Relaxed point defects in Bi2MgO5 (Pbca)

Each is one defect in a periodic cell, named by the atoms that it adds and removes. Nearby atoms may have rearranged, and its site needn't be the most stable one. Unless it was free, the lattice is the bulk crystal's, which may come from another functional.

One Bi vacancy (Bi31Mg16O80, charge -4, atomic moments summing to 0.9 μB), loosely relaxed in r2SCAN:
127
Lattice="-11.0113 0 0 -5.5056 0 10.1222 0 16.0309 0" pbc="T T T"
O -3.139 2.902 0.043
O -7.36 13.694 0.035
O -4.402 14.167 0.035
O -1.045 0.786 0.09
O -9.211 2.124 0.121
O -10.071 10.198 0.073
O -4.556 10.216 0.058
O -6.418 0.64 0.23
O -1.744 8.834 0.158
O -7.255 8.878 0.209
Bi -5.988 14.928 1.115
Bi -4.854 3.895 1.216
Bi -7.693 7.006 1.197
Bi -2.21 6.983 1.167
Bi -11.584 14.998 1.163
Bi -10.325 3.938 1.336
Mg -7.84 1.469 1.398
Mg -2.362 1.673 1.355
Bi -8.863 11.976 1.41
Bi -3.539 12.163 1.372
Mg -11.368 9.632 1.468
Mg -5.81 9.631 1.481
O -8.393 5.146 1.914
O -3.014 5.231 1.923
O -10.831 13.17 1.93
O -5.485 13.105 2.125
O -11.933 2.716 2.243
O -2.236 15.877 2.207
O -6.5 2.668 2.311
O -11.584 7.824 2.289
O -6.081 7.849 2.32
O -1.803 10.773 2.299
O -7.713 15.715 2.283
O -7.294 10.685 2.376
O -3.728 2.618 2.652
O -9.236 2.722 2.747
O -8.862 7.842 2.725
O -3.347 7.887 2.717
O -10.488 15.866 2.722
O -10.079 10.705 2.764
O -4.576 10.746 2.789
O -4.933 15.809 2.792
O -11.236 5.149 3.033
O -2.599 13.233 3.098
O -5.681 5.124 3.183
O -8.193 13.002 3.268
Mg -10.71 1.614 3.588
Mg -5.238 1.588 3.579
Bi -2.133 3.933 3.628
Mg -8.617 9.593 3.606
Mg -3.097 9.652 3.575
Bi -7.624 3.941 3.698
Bi -11.684 12 3.654
Bi -6.179 11.929 3.81
Bi -8.828 14.965 3.826
Bi -10.46 6.922 3.874
Bi -4.923 6.94 3.854
Bi -3.295 15.071 3.9
O -9.32 0.792 4.832
O -12.091 2.298 4.841
O -3.824 0.903 4.918
O -9.994 8.793 4.879
O -4.486 8.802 4.877
O -6.57 2.125 5.003
O -9.211 5.759 4.993
O -7.372 10.148 5.037
O -12.82 10.213 4.971
O -3.701 5.8 5.092
O -10.035 13.94 5.128
O -12.095 7.207 5.221
O -6.563 7.18 5.231
O -4.42 13.863 5.19
O -7.154 15.156 5.153
O -12.668 15.308 5.213
Bi -13.186 1.113 6.233
Bi -6.122 9.024 6.236
Bi -11.624 9.069 6.221
Bi -7.717 0.9 6.26
Bi -8.951 12.086 6.333
Bi -4.803 4.063 6.414
Mg -8.04 6.35 6.461
Mg -13.451 6.405 6.51
Bi -14.3 12.155 6.487
Mg -5.798 14.413 6.507
Mg -10.699 15.098 6.631
O -10.879 10.902 6.927
O -5.337 10.89 6.879
Bi -10.583 3.401 7.021
O -8.395 2.715 7.119
O -13.869 2.947 7.061
O -11.404 0.883 7.156
O -6.482 5.31 7.238
O -13.267 8.231 7.339
O -7.259 13.236 7.297
O -6.034 0.155 7.385
O -12.064 5.28 7.413
O -7.742 8.13 7.374
O -12.784 13.446 7.438
O -8.941 15.832 7.467
O -14.827 5.42 7.728
O -10.011 13.358 7.686
O -14.279 0.162 7.813
O -9.239 5.171 7.834
O -10.499 8.161 7.776
O -5.02 8.26 7.863
O -4.531 13.307 7.857
O -8.162 10.869 8.123
O -5.582 2.922 8.268
O -13.605 10.939 8.271
Mg -10.704 6.337 8.595
Mg -5.256 6.454 8.621
Bi -7.585 4.036 8.703
Bi -6.15 11.994 8.68
Mg -14.053 14.436 8.735
Mg -8.564 14.394 8.691
Bi -11.572 12.25 8.757
Bi -4.87 1.026 8.92
Bi -13.212 4.215 8.92
Bi -14.356 9.091 8.942
Bi -8.896 9.058 8.912
O -11.243 3.27 9.018
O -14.802 7.188 9.909
O -9.333 7.197 9.903
O -6.565 5.793 9.984
O -7.144 13.806 9.964
O -15.431 15.23 9.977
O -11.982 5.9 10.069

One O vacancy (Bi32Mg16O79, charge +2), loosely relaxed in r2SCAN:
127
Lattice="-11.0113 0 0 -5.5056 0 10.1222 0 16.0309 0" pbc="T T T"
O -3.736 2.206 0.025
O -10.002 10.275 0.038
O -4.536 10.273 0
O -9.255 2.205 0.074
O -6.547 0.816 0.178
O -1.046 0.798 0.159
O -7.262 8.815 0.221
O -1.724 8.835 0.184
Bi -2.226 6.963 1.15
Bi -7.691 6.961 1.228
Bi -11.572 14.99 1.18
Bi -6.067 15.002 1.185
Bi -4.905 3.965 1.34
Mg -2.478 1.564 1.421
Bi -10.43 3.902 1.363
Mg -5.739 9.612 1.414
Bi -3.298 11.994 1.397
Bi -8.857 12.069 1.394
Mg -7.97 1.587 1.454
Mg -11.272 9.591 1.46
O -2.948 5.12 1.903
O -10.837 13.139 1.936
O -5.273 13.173 1.915
O -8.554 5.243 2.054
O -7.161 10.819 2.205
O -12.022 2.67 2.298
O -6.522 2.731 2.301
O -11.588 7.786 2.299
O -1.702 10.715 2.334
O -7.703 15.841 2.303
O -2.209 15.816 2.28
O -6.186 7.932 2.425
O -3.784 2.68 2.704
O -3.366 7.853 2.694
O -4.469 10.724 2.739
O -9.256 2.718 2.758
O -9.939 10.679 2.802
O -10.457 15.845 2.754
O -4.957 15.832 2.773
O -8.877 7.89 2.891
O -5.718 5.182 3.087
O -11.245 5.044 3.192
O -2.575 13.119 3.208
O -8.061 13.161 3.157
Mg -8.284 9.662 3.375
Mg -10.724 1.59 3.616
Mg -5.226 1.582 3.602
Mg -3.027 9.597 3.597
Bi -6.048 12.039 3.641
Bi -2.211 3.901 3.681
Bi -7.639 3.951 3.708
Bi -11.576 11.986 3.705
Bi -10.453 6.836 3.793
Bi -4.929 6.972 3.879
Bi -8.827 15.007 3.883
Bi -3.314 14.993 3.874
O -9.293 0.827 4.882
O -3.778 0.82 4.868
O -4.439 8.816 4.907
O -11.986 2.205 5.02
O -6.478 2.209 5.006
O -3.64 5.791 5.003
O -12.79 10.235 5.004
O -7.349 10.182 5
O -9.252 5.843 5.128
O -10.017 13.825 5.106
O -4.508 13.822 5.135
O -12.716 15.203 5.243
O -7.204 15.213 5.243
O -6.505 7.16 5.293
O -11.794 7.506 5.278
Bi -13.179 1.033 6.246
Bi -7.67 1.039 6.246
Bi -6.1 9.06 6.236
Bi -10.383 3.998 6.446
Bi -14.4 12.131 6.365
Bi -8.8 12.106 6.403
Bi -4.924 4.007 6.46
Mg -13.459 6.315 6.462
Mg -7.959 6.396 6.541
Mg -11.291 14.436 6.503
Mg -5.781 14.454 6.526
Bi -11.948 9.239 6.584
O -5.333 10.908 6.94
O -10.781 10.954 6.905
O -13.947 2.873 6.967
O -8.402 2.885 6.97
O -11.999 5.277 7.329
O -7.795 8.23 7.296
O -11.565 0.167 7.375
O -6.039 0.197 7.362
O -6.509 5.285 7.394
O -12.766 13.3 7.37
O -7.232 13.344 7.387
O -13.308 7.945 7.48
O -14.305 0.182 7.82
O -8.801 0.186 7.811
O -14.765 5.296 7.788
O -9.267 5.299 7.82
O -10.536 8.285 7.818
O -9.987 13.334 7.809
O -4.476 13.294 7.836
O -5.056 8.218 7.889
O -13.352 10.555 7.939
O -11.188 2.866 8.193
O -5.659 2.884 8.228
O -8.07 10.912 8.181
Mg -10.764 6.444 8.634
Bi -13.16 4.026 8.719
Mg -5.226 6.384 8.676
Bi -11.549 12.112 8.737
Mg -14.026 14.441 8.679
Mg -8.52 14.453 8.683
Bi -7.665 4.03 8.763
Bi -6.119 12.052 8.75
Bi -10.43 1.029 8.93
Bi -4.918 1.029 8.94
Bi -8.842 9.087 8.918
Bi -14.406 8.988 8.985
O -9.354 7.238 9.914
O -9.955 15.212 9.947
O -14.882 7.187 10.043
O -15.448 15.206 9.953
O -12.032 5.816 10.075
O -6.523 5.801 10.063
O -12.758 13.805 10.083
O -7.253 13.811 10.078

One O vacancy (Bi32Mg16O79, charge +4), loosely relaxed in r2SCAN:
127
Lattice="-11.0113 0 0 -5.5056 0 10.1222 0 16.0309 0" pbc="T T T"
O -10.076 10.247 0.007
O -1.045 0.738 0.136
O -9.27 2.23 0.067
O -1.732 8.709 0.138
O -6.33 1.01 0.259
O -7.36 8.808 0.28
Bi -2.355 6.91 1.123
Bi -11.554 14.951 1.201
Bi -5.969 15.08 1.175
Mg -2.434 1.582 1.327
Bi -7.799 6.959 1.26
Bi -10.452 3.887 1.417
Bi -4.986 4.031 1.356
Mg -11.288 9.498 1.443
Mg -5.74 9.576 1.428
Bi -8.858 11.996 1.38
Bi -3.268 11.972 1.409
Mg -7.954 1.61 1.454
O -10.805 13.094 1.922
O -5.234 13.192 1.856
O -3.024 5.111 1.955
O -8.586 5.206 2.074
O -11.645 7.628 2.202
O -7.139 10.808 2.215
O -12.025 2.61 2.33
O -6.557 2.772 2.347
O -1.683 10.649 2.343
O -2.171 15.847 2.278
O -7.658 15.855 2.259
O -3.814 2.608 2.523
O -6.297 7.937 2.481
O -3.442 7.841 2.685
O -4.459 10.718 2.747
O -9.271 2.701 2.773
O -9.901 10.632 2.762
O -10.427 15.82 2.755
O -4.941 15.811 2.844
O -8.996 7.855 2.941
O -5.737 5.174 3.097
O -8.049 13.148 3.108
O -2.513 13.128 3.197
O -11.305 4.958 3.303
Mg -8.231 9.596 3.375
Mg -10.722 1.55 3.649
Mg -5.211 1.591 3.578
Mg -3.036 9.575 3.618
Bi -6.032 12.055 3.606
Bi -2.266 3.796 3.661
Bi -7.675 3.957 3.738
Bi -11.542 11.934 3.689
Bi -10.585 6.815 3.831
Bi -8.784 14.98 3.847
Bi -4.978 6.978 3.898
Bi -3.241 15.017 3.88
O -3.667 0.921 4.814
O -9.243 0.81 4.858
O -4.433 8.785 4.935
O -6.43 2.246 5.02
O -12.793 10.237 5.025
O -7.328 10.199 5
O -11.894 2.272 5.116
O -3.753 5.742 5.082
O -9.958 13.836 5.131
O -9.395 5.875 5.223
O -4.413 13.869 5.168
O -7.145 15.206 5.207
O -12.646 15.261 5.249
O -6.56 7.181 5.287
O -11.957 7.516 5.255
Bi -7.617 1.02 6.19
Bi -13.147 1.054 6.279
Bi -6.105 9.08 6.25
Bi -10.469 4.01 6.393
Bi -4.884 4.024 6.424
Bi -14.381 12.133 6.366
Bi -8.791 12.118 6.439
Mg -13.507 6.351 6.467
Mg -8.018 6.455 6.508
Mg -5.746 14.443 6.526
Mg -11.255 14.452 6.516
Bi -11.968 9.26 6.627
O -8.438 2.884 6.913
O -13.968 2.882 6.997
O -10.765 10.948 6.955
O -5.314 10.889 6.976
O -5.956 0.242 7.304
O -12.038 5.267 7.32
O -6.566 5.268 7.279
O -7.771 8.225 7.332
O -12.748 13.296 7.349
O -11.517 0.2 7.402
O -7.215 13.369 7.402
O -13.233 7.892 7.599
O -10.491 8.24 7.728
O -8.725 0.223 7.792
O -14.815 5.284 7.835
O -5.033 8.14 7.831
O -4.455 13.298 7.837
O -14.265 0.215 7.862
O -9.281 5.24 7.898
O -13.373 10.51 7.941
O -9.971 13.374 7.871
O -11.15 2.921 8.229
O -8.05 10.915 8.223
O -5.815 2.928 8.32
Bi -7.694 3.992 8.583
Mg -10.858 6.468 8.644
Mg -5.308 6.351 8.686
Mg -14.004 14.447 8.666
Mg -8.47 14.486 8.704
Bi -13.205 4.054 8.76
Bi -11.539 12.139 8.757
Bi -6.092 12.054 8.762
Bi -10.335 1.12 8.869
Bi -8.872 9.095 8.896
Bi -4.921 1.01 8.963
Bi -14.459 8.959 8.982
O -8.791 2.598 9.841
O -6.783 5.53 9.919
O -9.471 7.252 9.927
O -12.583 13.96 9.967
O -15.432 15.195 9.958
O -9.741 15.458 10.032
O -12.114 5.829 10.093
O -14.993 7.161 10.072
O -10.071 10.253 10.115
O -7.258 13.789 10.115

One O vacancy (Bi32Mg16O79, charge -2), loosely relaxed in r2SCAN:
127
Lattice="-11.0113 0 0 -5.5056 0 10.1222 0 16.0309 0" pbc="T T T"
O -7.346 13.809 0.036
O -9.208 2.174 0.063
O -3.708 2.167 0.096
O -7.164 8.861 0.107
O -1.716 8.867 0.096
O -9.981 10.202 0.076
O -4.467 10.302 0.052
O -6.573 0.792 0.179
O -1.036 0.804 0.198
Bi -7.621 6.999 1.158
Bi -2.149 6.996 1.171
Bi -11.594 14.979 1.198
Bi -6.111 14.994 1.202
Bi -10.377 3.971 1.372
Bi -4.842 3.978 1.371
Mg -11.291 9.571 1.426
Mg -5.755 9.653 1.379
Bi -8.919 12.028 1.367
Bi -3.343 12.005 1.369
Mg -7.941 1.607 1.474
Mg -2.448 1.589 1.498
O -8.421 5.119 1.868
O -2.867 5.128 1.908
O -10.864 13.146 1.943
O -5.304 13.201 1.971
O -11.55 7.771 2.207
O -7.198 10.824 2.184
O -11.991 2.695 2.316
O -6.458 2.716 2.289
O -6.029 7.94 2.334
O -1.741 10.72 2.27
O -2.221 15.822 2.315
O -7.712 15.867 2.349
O -8.752 7.852 2.637
O -9.229 2.706 2.743
O -4.516 10.765 2.734
O -4.958 15.88 2.745
O -3.723 2.732 2.782
O -3.269 7.835 2.803
O -9.987 10.647 2.813
O -10.474 15.856 2.766
O -11.116 5.046 3.143
O -5.673 5.199 3.063
O -8.099 13.17 3.148
O -2.586 13.138 3.191
Mg -8.32 9.604 3.304
Mg -10.705 1.617 3.608
Mg -5.204 1.624 3.606
Mg -3.103 9.649 3.609
Bi -7.641 4.024 3.651
Bi -2.08 4.013 3.685
Bi -11.675 11.932 3.737
Bi -6.111 12.027 3.671
Bi -10.424 6.879 3.938
Bi -4.92 7.005 3.873
Bi -8.859 15.005 3.899
Bi -3.364 14.984 3.886
O -9.308 0.838 4.9
O -3.81 0.814 4.898
O -4.522 8.871 4.883
O -7.406 10.137 4.94
O -12.007 2.182 4.988
O -6.488 2.193 5.008
O -12.992 10.424 5.006
O -4.61 13.825 5.067
O -10.08 13.852 5.106
O -9.133 5.529 5.196
O -3.85 5.799 5.183
O -12.19 6.948 5.175
O -6.573 7.167 5.212
O -12.758 15.188 5.264
O -7.247 15.2 5.277
Bi -11.641 9.015 6.126
Bi -13.18 1.033 6.248
Bi -6.162 9.044 6.216
Bi -7.673 1.048 6.259
Bi -4.864 4.016 6.441
Bi -14.36 12.037 6.424
Bi -8.921 12.079 6.429
Bi -10.346 4.061 6.474
Mg -7.919 6.322 6.519
Mg -13.476 6.369 6.526
Mg -11.316 14.445 6.538
Mg -5.806 14.427 6.539
O -5.41 10.927 6.873
O -13.888 2.868 7.011
O -8.402 2.875 7.017
O -10.845 11.031 6.954
O -13.284 8.207 7.28
O -7.815 8.175 7.267
O -11.536 0.208 7.363
O -6.043 0.184 7.378
O -6.46 5.26 7.376
O -12.776 13.342 7.404
O -7.273 13.338 7.401
O -11.979 5.314 7.451
O -14.303 0.161 7.824
O -8.788 0.199 7.849
O -14.745 5.268 7.819
O -5.043 8.245 7.84
O -4.537 13.325 7.821
O -10.005 13.385 7.819
O -9.219 5.289 7.901
O -10.516 8.245 7.943
O -8.089 10.876 8.134
O -5.642 2.862 8.243
O -13.622 10.918 8.198
O -11.16 2.884 8.321
Mg -10.687 6.432 8.713
Mg -5.188 6.42 8.652
Bi -11.586 12.032 8.703
Bi -6.138 12.033 8.699
Mg -14.066 14.404 8.685
Mg -8.538 14.446 8.682
Bi -13.117 4.044 8.791
Bi -7.597 4.041 8.803
Bi -14.326 9.047 8.907
Bi -8.866 9.056 8.917
Bi -10.422 1.035 8.973
Bi -4.905 1.02 8.96
O -14.742 7.176 9.865
O -6.492 5.807 10.01
O -9.312 7.214 10.021
O -15.465 15.199 9.97
O -9.982 15.194 9.961
O -11.93 5.787 10.114
O -7.278 13.821 10.084

One O vacancy (Bi32Mg16O79, charge +1, atomic moments summing to 0.9 μB), loosely relaxed in r2SCAN:
127
Lattice="-11.0113 0 0 -5.5056 0 10.1222 0 16.0309 0" pbc="T T T"
O -3.723 2.197 0.028
O -10.025 10.293 0.041
O -9.228 2.208 0.058
O -1.738 8.868 0.148
O -6.545 0.808 0.182
O -1.033 0.804 0.166
O -7.269 8.833 0.218
Bi -2.211 6.983 1.144
Bi -7.68 6.961 1.225
Bi -11.57 14.991 1.176
Bi -6.069 14.999 1.186
Bi -4.899 3.969 1.349
Mg -2.471 1.569 1.432
Bi -10.424 3.937 1.389
Mg -5.737 9.615 1.4
Bi -3.302 11.995 1.396
Bi -8.864 12.067 1.395
Mg -7.962 1.595 1.458
Mg -11.289 9.59 1.451
O -2.941 5.129 1.894
O -10.841 13.139 1.935
O -5.275 13.175 1.926
O -8.495 5.167 1.983
O -11.602 7.788 2.249
O -7.156 10.827 2.196
O -12.019 2.667 2.306
O -6.508 2.721 2.307
O -1.705 10.72 2.331
O -7.704 15.842 2.306
O -2.212 15.811 2.277
O -6.142 7.938 2.412
O -3.772 2.688 2.707
O -3.349 7.854 2.71
O -4.469 10.727 2.741
O -9.255 2.71 2.753
O -8.83 7.858 2.81
O -9.934 10.669 2.801
O -10.46 15.844 2.758
O -4.954 15.837 2.772
O -5.711 5.187 3.081
O -11.226 5.054 3.194
O -2.574 13.117 3.215
O -8.066 13.162 3.162
Mg -8.269 9.627 3.336
Mg -10.721 1.595 3.614
Mg -5.218 1.592 3.6
Mg -3.032 9.599 3.606
Bi -6.056 12.025 3.649
Bi -2.182 3.928 3.67
Bi -7.645 3.973 3.692
Bi -11.58 11.974 3.711
Bi -10.463 6.886 3.863
Bi -4.917 6.98 3.875
Bi -8.828 15.012 3.891
Bi -3.315 14.993 3.879
O -9.285 0.835 4.882
O -3.77 0.823 4.864
O -4.436 8.823 4.925
O -11.976 2.204 5.025
O -6.457 2.201 5.024
O -3.654 5.793 5.02
O -7.342 10.17 4.963
O -12.812 10.272 5.006
O -10.02 13.832 5.11
O -4.514 13.829 5.138
O -9.203 5.747 5.153
O -12.712 15.203 5.241
O -7.203 15.212 5.247
O -6.503 7.154 5.284
O -11.933 7.503 5.355
Bi -13.17 1.034 6.245
Bi -6.113 9.053 6.23
Bi -7.66 1.041 6.25
Bi -10.358 4.011 6.441
Bi -4.91 4.005 6.445
Bi -14.406 12.122 6.37
Bi -8.815 12.099 6.396
Mg -13.45 6.336 6.465
Mg -7.943 6.373 6.542
Mg -11.295 14.434 6.507
Mg -5.784 14.45 6.533
Bi -11.992 9.237 6.596
O -5.354 10.914 6.926
O -10.802 10.953 6.907
O -13.942 2.863 6.978
O -8.398 2.876 6.986
O -11.99 5.281 7.333
O -7.83 8.232 7.262
O -11.566 0.161 7.383
O -6.044 0.185 7.381
O -6.496 5.271 7.387
O -12.771 13.302 7.371
O -7.243 13.339 7.378
O -13.354 7.957 7.522
O -14.309 0.168 7.806
O -8.805 0.178 7.804
O -14.759 5.292 7.782
O -10.558 8.295 7.838
O -9.993 13.327 7.806
O -4.484 13.289 7.844
O -9.256 5.291 7.855
O -5.096 8.232 7.906
O -13.378 10.574 7.943
O -11.19 2.86 8.208
O -5.65 2.875 8.214
O -8.082 10.911 8.157
Mg -10.752 6.446 8.638
Bi -13.151 4.036 8.727
Mg -5.217 6.381 8.668
Bi -6.132 12.04 8.739
Bi -11.559 12.101 8.737
Mg -14.029 14.435 8.679
Mg -8.523 14.447 8.675
Bi -7.646 4.029 8.781
Bi -10.426 1.029 8.935
Bi -4.903 1.034 8.943
Bi -8.855 9.09 8.908
Bi -14.428 8.989 9.009
O -9.36 7.25 9.929
O -9.958 15.201 9.942
O -6.542 5.806 10.028
O -14.879 7.169 10.031
O -15.441 15.206 9.956
O -12.014 5.823 10.068
O -10.039 10.294 10.119
O -12.766 13.803 10.09
O -7.252 13.816 10.071

One O vacancy (Bi32Mg16O79, charge -1, atomic moments summing to 0.9 μB), loosely relaxed in r2SCAN:
127
Lattice="-11.0113 0 0 -5.5056 0 10.1222 0 16.0309 0" pbc="T T T"
O -7.339 13.814 0.031
O -9.215 2.171 0.054
O -3.724 2.185 0.074
O -1.71 8.837 0.124
O -9.98 10.196 0.07
O -4.476 10.279 0.072
O -6.567 0.8 0.173
O -1.044 0.798 0.18
O -7.191 8.839 0.159
Bi -7.661 6.985 1.188
Bi -2.173 6.976 1.173
Bi -11.588 14.974 1.193
Bi -6.102 14.993 1.197
Bi -10.401 3.911 1.341
Bi -4.861 3.982 1.365
Mg -11.288 9.577 1.429
Mg -5.755 9.637 1.408
Bi -8.903 12.019 1.366
Bi -3.34 11.995 1.37
Mg -7.95 1.591 1.461
Mg -2.468 1.566 1.467
O -8.476 5.147 1.911
O -2.89 5.118 1.916
O -10.854 13.136 1.931
O -5.301 13.194 1.965
O -11.541 7.763 2.214
O -7.196 10.811 2.207
O -12.01 2.665 2.304
O -6.483 2.723 2.285
O -1.738 10.712 2.277
O -2.212 15.816 2.309
O -7.701 15.864 2.346
O -6.092 7.925 2.37
O -9.239 2.693 2.731
O -4.511 10.761 2.744
O -4.948 15.875 2.737
O -3.745 2.713 2.755
O -8.79 7.83 2.777
O -3.295 7.84 2.775
O -9.982 10.641 2.81
O -10.464 15.848 2.756
O -11.146 4.99 3.126
O -5.689 5.183 3.084
O -8.091 13.164 3.146
O -2.579 13.134 3.185
Mg -8.323 9.62 3.348
Mg -10.713 1.598 3.606
Mg -5.214 1.608 3.6
Mg -3.089 9.647 3.611
Bi -7.645 3.989 3.657
Bi -2.121 3.955 3.683
Bi -11.663 11.941 3.727
Bi -6.099 12.034 3.675
Bi -10.455 6.804 3.85
Bi -4.924 6.991 3.883
Bi -8.853 14.996 3.893
Bi -3.354 14.981 3.88
O -9.306 0.833 4.891
O -3.803 0.818 4.885
O -4.51 8.858 4.877
O -11.997 2.188 4.997
O -6.49 2.202 4.995
O -7.399 10.143 4.975
O -12.968 10.406 5.014
O -12.108 6.996 5.147
O -10.069 13.843 5.103
O -4.597 13.822 5.064
O -9.172 5.675 5.162
O -3.793 5.799 5.15
O -6.548 7.163 5.247
O -12.75 15.192 5.26
O -7.239 15.205 5.267
Bi -11.58 9.066 6.129
Bi -13.184 1.033 6.244
Bi -7.676 1.051 6.246
Bi -6.139 9.05 6.229
Bi -4.871 4.033 6.446
Bi -14.35 12.041 6.435
Bi -8.903 12.087 6.441
Bi -10.373 4.055 6.479
Mg -13.456 6.394 6.507
Mg -7.926 6.361 6.533
Mg -11.309 14.444 6.531
Mg -5.798 14.429 6.53
O -5.386 10.919 6.897
O -13.899 2.879 6.993
O -8.402 2.894 6.985
O -10.841 11.041 6.966
O -13.229 8.224 7.277
O -7.789 8.195 7.298
O -11.538 0.208 7.357
O -6.038 0.194 7.357
O -11.986 5.318 7.429
O -6.471 5.277 7.385
O -12.767 13.344 7.408
O -7.262 13.343 7.402
O -14.301 0.169 7.822
O -8.783 0.212 7.844
O -14.742 5.294 7.815
O -5.004 8.231 7.832
O -4.526 13.327 7.819
O -9.997 13.394 7.819
O -9.231 5.303 7.868
O -10.509 8.261 7.951
O -5.642 2.876 8.242
O -13.597 10.917 8.212
O -8.087 10.89 8.17
O -11.163 2.893 8.276
Mg -10.704 6.444 8.709
Mg -5.196 6.425 8.667
Bi -6.126 12.046 8.713
Bi -11.575 12.057 8.721
Mg -14.061 14.412 8.684
Mg -8.53 14.455 8.682
Bi -13.133 4.05 8.773
Bi -7.612 4.04 8.783
Bi -4.914 1.02 8.946
Bi -14.315 9.049 8.902
Bi -8.861 9.062 8.933
Bi -10.428 1.036 8.959
O -14.773 7.195 9.912
O -6.496 5.802 10.031
O -9.318 7.204 10.012
O -15.464 15.206 9.961
O -9.975 15.206 9.957
O -11.968 5.798 10.109
O -7.276 13.818 10.083

One interstitial Mg atom (Bi32Mg17O80, charge +2), loosely relaxed in r2SCAN:
129
Lattice="-11.0113 0 0 -5.5056 0 10.1222 0 16.0309 0" pbc="T T T"
O -3.696 2.27 0.028
O -4.565 10.226 0.02
O -1.25 0.68 0.125
O -10.031 10.221 0.063
O -7.675 14.308 0.146
O -7.205 8.843 0.165
O -1.707 8.838 0.182
O -6.45 0.969 0.29
O -9.347 1.543 0.375
Mg -8.991 15.631 0.932
Bi -7.64 6.991 1.193
Bi -2.139 6.981 1.199
Bi -0.896 14.858 1.22
Bi -6.022 15.08 1.199
Bi -8.896 11.933 1.324
Bi -3.409 11.972 1.298
Mg -2.447 1.672 1.45
Bi -10.333 4.013 1.416
Bi -4.823 4.058 1.416
Mg -11.324 9.63 1.452
Mg -5.808 9.623 1.46
Mg -7.781 1.825 1.595
O -10.907 13.082 1.804
O -5.44 13.151 1.781
O -8.361 5.164 1.963
O -2.871 5.164 1.972
O -11.939 2.749 2.26
O -6.022 7.849 2.304
O -11.545 7.859 2.323
O -7.294 10.729 2.298
O -1.8 10.753 2.297
O -6.382 2.841 2.421
O -7.677 15.961 2.377
O -2.085 0.028 2.51
O -10.326 15.733 2.495
O -4.89 15.906 2.746
O -9.177 2.776 2.818
O -3.676 2.755 2.775
O -8.779 7.855 2.759
O -3.277 7.856 2.761
O -10.036 10.749 2.754
O -4.537 10.769 2.771
O -2.462 13.41 2.859
O -11.12 5.16 3.085
O -8.153 13.186 3.083
O -5.627 5.199 3.161
Mg -10.722 1.525 3.486
Mg -5.158 1.658 3.645
Mg -8.55 9.63 3.617
Mg -3.044 9.635 3.604
Bi -11.638 12.005 3.636
Bi -2.061 3.962 3.71
Bi -6.162 12.006 3.658
Bi -7.592 4.089 3.773
Bi -10.39 6.997 3.869
Bi -4.883 7.009 3.894
Bi -8.854 14.952 3.942
Bi -3.314 15.042 3.92
O -9.385 0.765 4.854
O -3.825 0.825 4.95
O -11.99 2.13 4.936
O -9.951 8.85 4.9
O -4.424 8.851 4.911
O -6.516 2.206 5.001
O -12.733 10.21 4.989
O -7.241 10.245 4.988
O -4.529 13.774 5
O -9.214 5.819 5.106
O -10.076 13.797 5.136
O -3.739 5.793 5.151
O -12.02 7.148 5.238
O -6.531 7.21 5.238
O -7.219 15.219 5.214
O -12.755 15.191 5.328
Bi -7.726 1.055 6.201
Bi -11.591 9.014 6.238
Bi -6.079 9.056 6.241
Bi -13.178 1.066 6.275
Bi -10.372 4.06 6.426
Bi -14.372 11.984 6.41
Mg -5.808 14.414 6.435
Bi -4.845 4.068 6.464
Mg -13.457 6.412 6.517
Mg -7.948 6.432 6.521
Bi -8.882 12.01 6.458
Mg -11.317 14.429 6.566
O -13.856 2.947 6.932
O -8.419 2.893 6.972
O -10.862 10.854 7.048
O -5.331 10.892 6.972
O -6.115 0.173 7.299
O -13.23 8.2 7.349
O -7.722 8.227 7.345
O -7.285 13.319 7.327
O -11.991 5.307 7.398
O -6.471 5.312 7.389
O -12.777 13.281 7.408
O -11.625 0.172 7.465
O -4.526 13.307 7.668
O -8.865 0.188 7.751
O -14.726 5.314 7.834
O -9.234 5.308 7.801
O -10.459 8.182 7.819
O -4.973 8.199 7.839
O -10.043 13.271 7.816
O -14.37 0.234 7.861
O -11.173 2.906 8.178
O -13.619 10.881 8.205
O -8.086 10.906 8.242
O -5.567 2.907 8.36
Mg -14.096 14.405 8.488
Mg -8.603 14.437 8.596
Bi -13.11 4.074 8.744
Mg -10.696 6.412 8.683
Mg -5.196 6.413 8.696
Bi -11.623 11.965 8.719
Bi -6.113 12.089 8.705
Bi -7.633 4.069 8.762
Bi -5.093 0.95 8.934
Bi -10.411 1.103 8.942
Bi -14.353 9.031 8.946
Bi -8.836 9.041 8.943
O -15.817 14.969 9.793
O -9.268 7.174 9.946
O -9.99 15.243 9.899
O -14.791 7.185 9.966
O -11.988 5.791 10.062
O -6.441 5.777 10.114
O -7.522 13.708 10.066
